Relaxed structures from a DFT study of interstitial Na at the coherent twin boundary on (111) in SiC (F-43m)

They can include metastable forms and reference structures, such as a clean host or a free molecule. Learned potentials proposed many of the starting structures, and made any amorphous part.

A guest at one site (C168NaSi168, charge +1), relaxed in r2SCAN:
337
Lattice="9.2414 -5.3355 0 0 10.671 0 0 0 35.2273" pbc="T T T"
Si 4.62 -2.667 0.002
Si 7.701 -2.668 0.002
Si 0 0 0.002
Si 3.08 0 0.002
Si 6.16 0 0.002
Si 1.54 2.668 0.002
Si 4.62 2.668 0.002
Si 7.701 2.668 0.002
Si 0 5.336 0.002
Si 3.08 5.336 0.002
Si 6.161 5.336 0.002
Si 1.54 8.003 0.002
C 4.62 -2.668 1.885
C 7.701 -2.668 1.885
C 0 0 1.885
C 3.08 0 1.885
C 6.161 0 1.885
C 1.54 2.668 1.885
C 4.62 2.668 1.885
C 7.701 2.668 1.885
C 0 5.336 1.885
C 3.08 5.336 1.885
C 6.161 5.336 1.885
C 1.54 8.003 1.885
Si 6.161 -3.557 2.511
Si 1.54 -0.889 2.511
Si 4.62 -0.889 2.512
Si 7.701 -0.889 2.511
Si 0 1.779 2.511
Si 3.08 1.779 2.511
Si 6.161 1.779 2.511
Si 1.54 4.446 2.512
Si 4.62 4.446 2.511
Si 7.701 4.446 2.512
Si 0 7.114 2.511
Si 3.08 7.114 2.511
C 6.161 -3.557 4.396
C 1.54 -0.889 4.396
C 4.62 -0.889 4.396
C 7.701 -0.889 4.396
C 0 1.779 4.396
C 3.08 1.779 4.396
C 6.161 1.779 4.396
C 1.54 4.446 4.396
C 4.62 4.446 4.396
C 7.701 4.446 4.396
C 0 7.114 4.396
C 3.08 7.114 4.396
Si 7.701 -4.446 5.02
Si 3.08 -1.778 5.02
Si 6.161 -1.778 5.02
Si 1.54 0.889 5.02
Si 4.62 0.889 5.02
Si 7.701 0.889 5.02
Si 0 3.557 5.02
Si 3.08 3.557 5.02
Si 6.161 3.557 5.02
Si 1.54 6.225 5.02
Si 4.62 6.225 5.02
Si 0 8.893 5.02
C 7.701 -4.446 6.906
C 3.08 -1.778 6.906
C 6.161 -1.778 6.906
C 1.54 0.889 6.906
C 4.621 0.889 6.906
C 7.701 0.889 6.906
C 0 3.557 6.906
C 3.08 3.557 6.906
C 6.161 3.557 6.906
C 1.54 6.225 6.906
C 4.621 6.225 6.906
C 0 8.893 6.906
Si 4.621 -2.668 7.534
Si 7.701 -2.668 7.534
Si 0 0 7.534
Si 3.08 0 7.534
Si 6.161 0 7.534
Si 1.54 2.668 7.534
Si 4.62 2.668 7.534
Si 7.701 2.668 7.534
Si 0 5.336 7.534
Si 3.08 5.336 7.534
Si 6.161 5.336 7.534
Si 1.54 8.004 7.534
C 4.621 -2.668 9.427
C 7.701 -2.668 9.427
C 0 0 9.427
C 3.08 0 9.427
C 6.161 0 9.427
C 1.54 2.668 9.427
C 4.62 2.668 9.427
C 7.701 2.668 9.427
C 0 5.336 9.427
C 3.08 5.336 9.427
C 6.161 5.335 9.427
C 1.54 8.004 9.427
Si 7.701 -4.446 10.046
Si 3.081 -1.778 10.046
Si 6.162 -1.779 10.046
Si 1.54 0.889 10.046
Si 4.621 0.889 10.046
Si 7.701 0.889 10.046
Si 0 3.557 10.046
Si 3.08 3.557 10.046
Si 6.16 3.557 10.046
Si 1.54 6.225 10.046
Si 4.621 6.225 10.046
Si 0 8.893 10.046
C 7.701 -4.447 11.935
C 3.081 -1.778 11.935
C 6.162 -1.779 11.935
C 1.54 0.889 11.936
C 4.621 0.889 11.935
C 7.701 0.889 11.936
C 0.001 3.557 11.935
C 3.08 3.557 11.935
C 6.16 3.556 11.935
C 1.54 6.226 11.935
C 4.621 6.225 11.936
C 0 8.893 11.935
Si 6.162 -3.558 12.556
Si 1.54 -0.89 12.555
Si 4.623 -0.89 12.554
Si 7.702 -0.89 12.556
Si 0 1.779 12.555
Si 3.081 1.779 12.555
Si 6.16 1.778 12.556
Si 1.54 4.448 12.554
Si 4.62 4.446 12.556
Si 7.699 4.445 12.554
Si 0 7.115 12.556
Si 3.081 7.115 12.556
C 6.163 -3.559 14.448
C 1.54 -0.89 14.447
C 4.625 -0.892 14.445
C 7.704 -0.89 14.448
C 0 1.779 14.447
C 3.081 1.779 14.447
C 6.16 1.777 14.448
C 4.618 4.446 14.448
C 7.697 4.444 14.445
C 1.54 4.451 14.445
C -0.001 7.116 14.448
C 3.081 7.116 14.448
Si 4.624 -2.669 15.066
Si 7.701 -2.668 15.067
Si 3.086 -0.003 15.059
Si 6.164 -0.002 15.066
Si 1.54 2.673 15.059
Si 4.621 2.668 15.067
Si 7.698 2.666 15.066
Si 0.001 5.339 15.066
Si 3.08 5.339 15.066
Si 6.158 5.333 15.066
Si 9.236 5.333 15.059
Si 1.54 8.003 15.067
C 4.628 -2.671 16.96
C 7.702 -2.668 16.964
C 3.09 -0.005 16.95
C 6.167 -0.004 16.96
C 1.54 2.678 16.95
C 4.621 2.668 16.964
C 7.695 2.664 16.96
C 0.001 5.343 16.96
C 3.08 5.343 16.96
C 6.155 5.331 16.96
C 9.233 5.33 16.95
C 1.54 8.004 16.964
Si 1.54 0.889 17.531
Si 6.162 -1.779 17.588
Si 9.24 -1.767 17.569
Si 4.631 0.885 17.569
Si 7.701 0.889 17.586
Si 9.232 3.55 17.569
Si 3.082 3.568 17.569
Si 6.16 3.556 17.588
Si 1.54 6.226 17.588
Si 4.621 6.225 17.586
Si 7.691 6.22 17.569
Si 3.09 8.885 17.569
C 1.54 0.889 19.386
C 6.159 -1.778 19.487
C 9.229 -1.745 19.467
C 4.657 0.883 19.467
C 7.701 0.889 19.484
C 9.219 3.529 19.467
C 3.093 3.591 19.467
C 6.163 3.558 19.487
C 1.54 6.223 19.487
C 4.621 6.225 19.484
C 7.666 6.219 19.467
C 3.104 8.865 19.467
Si 9.141 -3.499 20.032
Si 3.181 1.836 20.032
Si 1.54 9.666 20.032
Si 4.625 -0.892 20.116
Si 7.687 -0.875 20.119
Si 6.18 1.783 20.119
Si 9.236 1.759 20.119
Si 7.697 4.444 20.116
Si 1.54 4.451 20.116
Si 4.635 4.46 20.119
Si 3.086 7.095 20.119
Si 6.142 7.119 20.119
Na 1.54 0.889 21.375
C 9.162 -3.511 22.047
C 4.653 -0.908 22.013
C 7.697 -0.88 22.012
C 3.16 1.824 22.047
C 6.171 1.777 22.012
C 9.235 1.77 22.012
C 7.669 4.428 22.013
C 1.54 4.483 22.013
C 4.625 4.456 22.012
C 3.087 7.106 22.012
C 6.151 7.113 22.012
C 1.54 9.69 22.047
Si 7.656 -2.642 22.668
Si 3.178 -0.056 22.73
Si 6.174 0.007 22.651
Si 9.229 0.008 22.651
Si 4.666 2.694 22.668
Si 7.701 2.653 22.651
Si 1.54 2.78 22.73
Si 3.093 5.343 22.651
Si 6.148 5.343 22.651
Si 9.144 5.279 22.73
Si 1.54 7.951 22.668
Si 4.621 7.988 22.651
C 7.69 -2.661 24.548
C 6.161 0.002 24.536
C 9.239 -0.001 24.536
C 4.632 2.674 24.548
C 7.703 2.666 24.536
C 3.083 5.335 24.536
C 6.161 5.338 24.536
C 1.54 7.99 24.548
C 4.619 8.002 24.536
C 3.093 -0.007 24.574
C 1.54 2.682 24.574
C 9.229 5.328 24.574
Si 7.687 -4.438 25.194
Si 6.154 -1.774 25.185
Si 9.227 -1.77 25.194
Si 1.54 0.889 25.185
Si 4.635 0.897 25.194
Si 7.701 0.889 25.18
Si 3.095 3.565 25.194
Si 6.168 3.561 25.185
Si 1.54 6.216 25.185
Si 4.621 6.225 25.18
Si 0 8.876 25.194
Si 3.081 8.876 25.194
C 7.698 -4.443 27.073
C 6.156 -1.776 27.069
C 9.237 -1.777 27.073
C 1.54 0.889 27.066
C 4.624 0.892 27.073
C 7.701 0.889 27.066
C 3.085 3.559 27.073
C 6.165 3.56 27.069
C 1.54 6.22 27.069
C 4.62 6.225 27.066
C 0.001 8.888 27.073
C 3.079 8.888 27.073
Si 7.697 -2.665 27.704
Si 3.082 -0.001 27.7
Si 6.162 0.001 27.703
Si 9.24 0.001 27.703
Si 1.54 2.669 27.7
Si 4.625 2.67 27.704
Si 7.701 2.666 27.703
Si 3.082 5.336 27.703
Si 6.159 5.336 27.703
Si 9.24 5.335 27.7
Si 1.54 7.998 27.704
Si 4.62 8.002 27.703
C 4.62 -2.668 29.58
C 7.7 -2.667 29.58
C 0 0 29.577
C 3.08 0 29.577
C 6.161 0 29.58
C 1.54 2.668 29.577
C 4.622 2.669 29.58
C 7.701 2.667 29.58
C -0.001 5.336 29.58
C 3.081 5.336 29.58
C 6.16 5.336 29.58
C 1.54 8.002 29.58
Si 6.16 -3.557 30.213
Si 1.54 -0.889 30.21
Si 4.621 -0.889 30.211
Si 7.701 -0.889 30.213
Si -0.001 1.779 30.21
Si 3.08 1.779 30.21
Si 6.161 1.779 30.213
Si 1.54 4.447 30.211
Si 4.621 4.447 30.213
Si 7.701 4.446 30.211
Si 0 7.114 30.213
Si 3.08 7.114 30.213
C 6.16 -3.557 32.091
C 1.54 -0.889 32.09
C 4.62 -0.889 32.09
C 7.701 -0.889 32.091
C 0 1.779 32.09
C 3.08 1.779 32.09
C 6.161 1.779 32.091
C 1.54 4.446 32.09
C 4.62 4.447 32.091
C 7.701 4.446 32.09
C 0 7.114 32.091
C 3.08 7.114 32.091
Si 7.701 -4.446 32.72
Si 3.08 -1.778 32.72
Si 6.16 -1.778 32.721
Si 1.54 0.889 32.72
Si 4.62 0.889 32.72
Si 7.701 0.889 32.721
Si 0 3.557 32.72
Si 3.08 3.557 32.72
Si 6.161 3.557 32.721
Si 1.54 6.225 32.721
Si 4.62 6.225 32.721
Si 0 8.893 32.72
C 7.701 -4.446 34.601
C 3.08 -1.778 34.601
C 6.16 -1.778 34.602
C 1.54 0.889 34.601
C 4.62 0.889 34.601
C 7.701 0.889 34.602
C 0 3.557 34.601
C 3.08 3.557 34.601
C 6.161 3.557 34.602
C 1.54 6.225 34.602
C 4.62 6.225 34.602
C 0 8.893 34.601

A guest at one site (C168NaSi168, charge +1), relaxed in r2SCAN:
337
Lattice="9.2414 -5.3355 0 0 10.671 0 0 0 35.2273" pbc="T T T"
Si 9.238 -5.331 0.019
Si 4.628 -2.669 0.019
Si 7.703 -2.665 0.01
Si 3.083 0.005 0.019
Si 6.16 0.001 0.01
Si 9.24 0.004 0.01
Si 1.54 2.679 0.019
Si 4.619 2.671 0.01
Si 7.693 2.666 0.019
Si 3.081 5.34 0.01
Si 6.161 5.337 0.01
Si 1.54 8.002 0.019
C 9.24 -5.333 1.895
C 4.624 -2.667 1.896
C 7.702 -2.666 1.89
C 3.081 0.003 1.895
C 6.16 0.001 1.89
C 1.54 2.674 1.896
C 4.619 2.67 1.89
C 7.698 2.668 1.896
C -0.001 5.339 1.89
C 3.08 5.339 1.89
C 6.161 5.337 1.89
C 1.54 8.005 1.895
Si 6.163 -3.556 2.525
Si 1.54 -0.887 2.525
Si 4.621 -0.888 2.525
Si 7.701 -0.887 2.522
Si 0 1.782 2.525
Si 3.08 1.782 2.525
Si 6.158 1.779 2.525
Si 9.24 1.78 2.525
Si 4.62 4.448 2.522
Si 7.7 4.448 2.525
Si 1.54 4.451 2.525
Si 3.081 7.116 2.525
C 6.162 -3.556 4.405
C 1.54 -0.888 4.405
C 4.621 -0.888 4.405
C 7.701 -0.888 4.403
C 0 1.781 4.405
C 3.08 1.781 4.405
C 6.159 1.779 4.405
C 1.54 4.449 4.405
C 4.62 4.448 4.403
C 7.701 4.448 4.405
C -0.001 7.116 4.405
C 3.081 7.116 4.405
Si 7.701 -4.445 5.034
Si 3.08 -1.777 5.034
Si 6.161 -1.777 5.033
Si 1.54 0.891 5.034
Si 4.62 0.891 5.034
Si 7.7 0.891 5.033
Si 0 3.559 5.033
Si 3.08 3.559 5.033
Si 6.16 3.558 5.033
Si 1.54 6.227 5.034
Si 4.621 6.226 5.033
Si -0.001 8.894 5.034
C 7.701 -4.445 6.915
C 3.08 -1.777 6.915
C 6.161 -1.777 6.915
C 1.54 0.891 6.915
C 4.62 0.891 6.915
C 7.701 0.891 6.915
C 0 3.559 6.915
C 3.08 3.559 6.915
C 6.16 3.558 6.915
C 1.54 6.226 6.915
C 4.621 6.226 6.915
C 0 8.894 6.915
Si 4.621 -2.666 7.547
Si 7.701 -2.666 7.548
Si 0 0.001 7.548
Si 3.08 0.001 7.548
Si 6.161 0.001 7.548
Si 1.54 2.669 7.547
Si 4.62 2.669 7.548
Si 7.701 2.669 7.547
Si 0 5.337 7.548
Si 3.08 5.337 7.548
Si 6.161 5.337 7.548
Si 1.54 8.005 7.548
C 4.621 -2.666 9.436
C 7.701 -2.666 9.437
C 0 0.001 9.437
C 3.08 0.001 9.437
C 6.161 0.001 9.437
C 1.54 2.669 9.436
C 4.62 2.669 9.437
C 7.701 2.669 9.436
C 0 5.337 9.437
C 3.08 5.337 9.437
C 6.161 5.337 9.437
C 1.54 8.005 9.437
Si 7.701 -4.445 10.061
Si 3.08 -1.777 10.061
Si 6.161 -1.777 10.061
Si 1.54 0.891 10.061
Si 4.621 0.891 10.061
Si 7.701 0.891 10.061
Si 0 3.558 10.061
Si 3.08 3.558 10.061
Si 6.161 3.558 10.061
Si 1.54 6.226 10.061
Si 4.621 6.226 10.061
Si 0 8.894 10.061
C 7.701 -4.445 11.946
C 3.08 -1.777 11.946
C 6.161 -1.777 11.946
C 1.54 0.891 11.946
C 4.621 0.891 11.946
C 7.701 0.891 11.946
C 0 3.558 11.946
C 3.08 3.558 11.946
C 6.161 3.559 11.946
C 1.54 6.226 11.946
C 4.621 6.226 11.946
C 0 8.894 11.946
Si 6.161 -3.555 12.571
Si 1.54 -0.888 12.571
Si 4.621 -0.888 12.571
Si 7.701 -0.888 12.571
Si 0 1.78 12.571
Si 3.081 1.78 12.571
Si 6.161 1.78 12.571
Si 1.54 4.448 12.571
Si 4.621 4.448 12.571
Si 7.701 4.448 12.571
Si 0 7.116 12.571
Si 3.08 7.116 12.571
C 6.161 -3.555 14.458
C 1.54 -0.887 14.458
C 4.621 -0.887 14.458
C 7.701 -0.887 14.458
C 0 1.78 14.458
C 3.081 1.78 14.458
C 6.161 1.78 14.458
C 1.54 4.448 14.458
C 4.621 4.448 14.458
C 7.701 4.448 14.458
C 0 7.116 14.458
C 3.08 7.116 14.458
Si 4.62 -2.666 15.081
Si 7.701 -2.666 15.08
Si 0 0.002 15.081
Si 3.081 0.002 15.081
Si 6.161 0.002 15.08
Si 1.54 2.669 15.081
Si 4.621 2.67 15.08
Si 7.702 2.67 15.081
Si 0 5.337 15.08
Si 3.08 5.337 15.08
Si 6.161 5.338 15.08
Si 1.54 8.005 15.081
C 4.62 -2.665 16.97
C 7.701 -2.666 16.97
C 0 0.002 16.971
C 3.08 0.002 16.971
C 6.161 0.003 16.97
C 1.54 2.669 16.97
C 4.621 2.67 16.97
C 7.702 2.67 16.97
C 0 5.338 16.97
C 3.08 5.338 16.97
C 6.161 5.338 16.97
C 1.54 8.006 16.971
Si 7.701 -4.444 17.591
Si 3.08 -1.776 17.592
Si 6.161 -1.776 17.59
Si 1.54 0.891 17.592
Si 4.621 0.892 17.591
Si 7.702 0.892 17.59
Si 0 3.559 17.59
Si 3.08 3.559 17.59
Si 6.162 3.56 17.59
Si 1.54 6.227 17.591
Si 4.62 6.227 17.59
Si 0.001 8.895 17.592
C 7.701 -4.443 19.482
C 3.08 -1.775 19.484
C 6.16 -1.775 19.481
C 1.54 0.891 19.484
C 4.621 0.892 19.482
C 7.702 0.893 19.481
C 0 3.559 19.481
C 3.08 3.559 19.481
C 6.162 3.56 19.481
C 1.54 6.228 19.482
C 4.62 6.228 19.481
C 0.001 8.896 19.484
Si 6.161 -3.554 20.099
Si 1.54 -0.886 20.106
Si 4.621 -0.886 20.102
Si 7.701 -0.886 20.097
Si 0 1.781 20.102
Si 3.081 1.781 20.102
Si 6.161 1.782 20.099
Si 1.54 4.449 20.099
Si 4.621 4.449 20.097
Si 7.701 4.45 20.102
Si 0 7.117 20.102
Si 3.08 7.117 20.102
C 6.161 -3.554 21.991
C 1.54 -0.886 22.004
C 4.621 -0.886 21.996
C 7.701 -0.886 21.987
C 0 1.783 21.996
C 3.081 1.783 21.996
C 6.161 1.782 21.991
C 4.621 4.45 21.987
C 7.701 4.45 21.996
C 1.54 4.45 21.991
C 0 7.117 21.996
C 3.081 7.117 21.996
Si 9.239 -5.33 22.617
Si 4.623 -2.665 22.612
Si 7.7 -2.661 22.607
Si 3.083 0.005 22.617
Si 6.165 0.003 22.607
Si 9.239 0.001 22.607
Si 1.54 2.674 22.612
Si 4.622 2.675 22.607
Si 7.699 2.67 22.612
Si 3.083 5.337 22.607
Si 6.157 5.339 22.607
Si 1.54 8.004 22.617
C 9.234 -5.327 24.517
C 4.625 -2.666 24.504
C 7.697 -2.656 24.5
C 3.088 0.008 24.518
C 6.17 0.004 24.5
C 9.237 -0.003 24.5
C 1.54 2.677 24.504
C 4.625 2.68 24.5
C 7.697 2.67 24.504
C 3.085 5.332 24.5
C 6.152 5.339 24.5
C 1.54 7.999 24.518
Si 7.677 -4.428 25.102
Si 3.09 -1.78 25.128
Si 6.159 -1.77 25.134
Si 9.239 -1.779 25.134
Si 1.54 0.905 25.128
Si 4.645 0.907 25.102
Si 7.706 0.893 25.134
Si 3.083 3.557 25.134
Si 6.163 3.566 25.134
Si 9.232 3.556 25.128
Si 1.54 6.202 25.103
Si 4.616 6.229 25.134
C 7.603 -4.385 27
C 3.101 -1.785 27.022
C 6.152 -1.757 27.037
C 9.231 -1.79 27.037
C 1.54 0.917 27.022
C 7.721 0.892 27.037
C 4.719 0.95 27
C 3.091 3.546 27.037
C 6.169 3.579 27.037
C 9.221 3.55 27.022
C 1.54 6.116 27.001
C 4.601 6.228 27.037
Si 9.064 -5.229 27.591
Si 3.258 0.107 27.591
Si 1.54 7.803 27.591
Si 4.626 -2.666 27.671
Si 7.679 -2.631 27.674
Si 6.2 0.008 27.674
Si 9.225 -0.031 27.674
Si 1.54 2.679 27.671
Si 4.643 2.704 27.674
Si 7.696 2.669 27.671
Si 3.097 5.305 27.674
Si 6.122 5.344 27.674
Na 1.54 -0.884 28.317
C 9.213 -5.315 29.584
C 4.619 -2.663 29.561
C 7.695 -2.659 29.559
C 3.108 0.02 29.584
C 6.168 0.008 29.559
C 1.54 2.671 29.561
C 4.627 2.676 29.559
C 7.702 2.673 29.561
C -0.001 5.332 29.559
C 3.081 5.332 29.559
C 6.154 5.343 29.559
C 1.54 7.976 29.584
Si 6.158 -3.551 30.199
Si 9.235 -3.54 30.206
Si 4.635 -0.886 30.206
Si 7.701 -0.885 30.201
Si 3.087 1.796 30.206
Si 6.164 1.784 30.199
Si 9.233 1.77 30.206
Si 1.54 4.447 30.199
Si 7.686 4.45 30.206
Si 4.621 4.45 30.201
Si 3.088 7.106 30.206
Si 1.54 -0.885 30.424
C 6.163 -3.555 32.083
C 4.623 -0.888 32.091
C 7.701 -0.886 32.083
C 0.001 1.785 32.091
C 3.079 1.785 32.091
C 6.159 1.781 32.083
C 9.238 1.782 32.091
C 4.62 4.45 32.083
C 7.699 4.447 32.091
C 1.54 4.452 32.083
C 3.084 7.117 32.091
C 1.54 -0.886 32.209
Si 7.7 -4.443 32.723
Si 6.165 -1.778 32.723
Si 4.621 0.893 32.723
Si 7.696 0.891 32.723
Si 0 3.566 32.723
Si 3.08 3.566 32.723
Si 6.156 3.557 32.723
Si 1.54 6.228 32.723
Si 4.625 6.226 32.723
Si 3.107 -1.79 32.758
Si 1.54 0.923 32.758
Si 9.215 3.545 32.758
C 7.701 -4.444 34.603
C 3.088 -1.78 34.624
C 6.163 -1.777 34.603
C 1.54 0.901 34.624
C 4.62 0.892 34.603
C 7.698 0.891 34.603
C 0 3.563 34.603
C 3.08 3.563 34.603
C 6.159 3.558 34.603
C 9.234 3.556 34.624
C 1.54 6.228 34.603
C 4.623 6.227 34.603
